Relaxed crystal structures

LiTiSe2 (P-3m1), relaxed in r2SCAN+rVV10:
{"group": "P-3m1", "cell": {"a": 3.658, "c": 6.386}, "sites": [["Ti", "1a", 0, 0, 0], ["Li", "1b", 0, 0, 0.5], ["Se", "2d", "1/3", "2/3", 0.2389]]}

LiRhSe2 (P-3m1), relaxed in r2SCAN+rVV10:
{"group": "P-3m1", "cell": {"a": 3.743, "c": 5.842}, "sites": [["Rh", "1a", 0, 0, 0], ["Li", "1b", 0, 0, 0.5], ["Se", "2d", "1/3", "2/3", 0.2184]]}

CuRhSe2 (P-3m1), relaxed in r2SCAN+rVV10:
{"group": "P-3m1", "cell": {"a": 3.793, "c": 5.436}, "sites": [["Rh", "1a", 0, 0, 0], ["Cu", "1b", 0, 0, 0.5], ["Se", "2d", "1/3", "2/3", 0.2358]]}

LiSbSe2 (P-3m1), relaxed in r2SCAN+rVV10:
{"group": "P-3m1", "cell": {"a": 3.992, "c": 6.668}, "sites": [["Sb", "1a", 0, 0, 0], ["Li", "1b", 0, 0, 0.5], ["Se", "2d", "1/3", "2/3", 0.2599]]}

LiTlSe2 (P-3m1), relaxed in r2SCAN+rVV10:
{"group": "P-3m1", "cell": {"a": 3.982, "c": 6.518}, "sites": [["Tl", "1a", 0, 0, 0], ["Li", "1b", 0, 0, 0.5], ["Se", "2d", "1/3", "2/3", 0.256]]}

AgRhSe2 (P-3m1), relaxed in r2SCAN+rVV10:
{"group": "P-3m1", "cell": {"a": 3.808, "c": 6.077}, "sites": [["Rh", "1a", 0, 0, 0], ["Ag", "1b", 0, 0, 0.5], ["Se", "2d", "1/3", "2/3", 0.2048]]}

PdHfSe2 (P-3m1), relaxed in r2SCAN+rVV10:
{"group": "P-3m1", "cell": {"a": 3.759, "c": 6.358}, "sites": [["Hf", "1a", 0, 0, 0], ["Pd", "1b", 0, 0, 0.5], ["Se", "2d", "1/3", "2/3", 0.2488]]}

TlAcSe2 (Fm-3m), relaxed in r2SCAN+rVV10:
{"group": "Fm-3m", "cell": {"a": 7.61}, "sites": [["Ac", "4a", 0, 0, 0], ["Tl", "4b", 0.5, 0.5, 0.5], ["Se", "8c", 0.25, 0.25, 0.25]]}

LiRhSe2 (Pnnm), relaxed in r2SCAN+rVV10:
{"group": "Pnnm", "cell": {"a": 5.693, "b": 6.152, "c": 3.818}, "sites": [["Rh", "2a", 0, 0, 0], ["Li", "2d", 0, 0.5, 0.5], ["Se", "4g", 0.2647, 0.3424, 0]]}

AcAgSe2 (I4/mcm), relaxed in r2SCAN+rVV10:
{"group": "I4/mcm", "cell": {"a": 7.243, "c": 7.57}, "sites": [["Ac", "4a", 0, 0, 0.25], ["Ag", "4b", 0, 0.5, 0.25], ["Se", "8h", 0.1904, 0.6904, 0]]}

MgRuSe2 (P-3m1), relaxed in r2SCAN+rVV10:
{"group": "P-3m1", "cell": {"a": 3.889, "c": 5.572}, "sites": [["Ru", "1a", 0, 0, 0], ["Mg", "1b", 0, 0, 0.5], ["Se", "2d", "1/3", "2/3", 0.2183]]}

LiRhSe2 (P-3m1), relaxed in PBEsol:
{"group": "P-3m1", "cell": {"a": 3.758, "c": 5.724}, "sites": [["Rh", "1a", 0, 0, 0], ["Li", "1b", 0, 0, 0.5], ["Se", "2d", "1/3", "2/3", 0.2151]]}
